Relaxed crystal structures

LaNiCdH2 (P63/mmc), relaxed in r2SCAN:
{"group": "P6_3/mmc", "cell": {"a": 4.52, "c": 8.337}, "sites": [["La", "2a", 0, 0, 0], ["Ni", "2c", "1/3", "2/3", 0.25], ["Cd", "2d", "1/3", "2/3", 0.75], ["H", "4f", "1/3", "2/3", 0.0639]]}

LaNiH3 (Cmcm), relaxed in r2SCAN:
{"group": "Cmcm", "cell": {"a": 3.924, "b": 11.842, "c": 4.808}, "sites": [["La", "4c", 0, 0.1323, 0.25], ["Ni", "4c", 0, 0.4202, 0.25], ["H", "4c", 0, 0.9251, 0.25], ["H", "8f", 0, 0.3216, 0.4845]]}

Ni2H (Pn-3m), relaxed in r2SCAN:
{"group": "Pn-3m", "origin": 1, "cell": {"a": 3.66}, "sites": [["Ni", "4b", 0.25, 0.25, 0.25], ["H", "2a", 0, 0, 0]]}

NiH (P63mc), relaxed in r2SCAN:
{"group": "P6_3mc", "cell": {"a": 2.653, "c": 4.483}, "sites": [["Ni", "2b", "1/3", "2/3", 0], ["H", "2b", "1/3", "2/3", 0.3661]]}

Ni2H (R3m), relaxed in r2SCAN:
{"group": "R3m", "cell": {"a": 2.54, "c": 13.03}, "sites": [["Ni", "3a", 0, 0, 0], ["Ni", "3a", 0, 0, 0.5138], ["H", "3a", 0, 0, 0.1248]]}

LaNi2H4 (P6/mmm), relaxed in r2SCAN:
{"group": "P6/mmm", "cell": {"a": 4.089, "c": 4.843}, "sites": [["La", "1a", 0, 0, 0], ["Ni", "2d", "1/3", "2/3", 0.5], ["H", "4h", "1/3", "2/3", 0.185]]}

Ni2H (R-3m), relaxed in r2SCAN:
{"group": "R-3m", "cell": {"a": 2.541, "c": 25.988}, "sites": [["Ni", "3a", 0, 0, 0], ["Ni", "6c", 0, 0, 0.2438], ["Ni", "3b", 0, 0, 0.5], ["H", "6c", 0, 0, 0.0621]]}

Ni4H3 (I-42m), relaxed in r2SCAN:
{"group": "I-42m", "cell": {"a": 3.627, "c": 7.806}, "sites": [["Ni", "8i", 0.2428, 0.2428, 0.1192], ["H", "2b", 0, 0, 0.5], ["H", "4e", 0, 0, 0.251]]}

LaNi5H3 (P6mm), relaxed in r2SCAN:
{"group": "P6mm", "cell": {"a": 5.146, "c": 4.147}, "sites": [["La", "1a", 0, 0, 0], ["Ni", "2b", "1/3", "2/3", 0.9579], ["Ni", "3c", 0.5, 0, 0.495], ["H", "3c", 0.5, 0, 0.111]]}
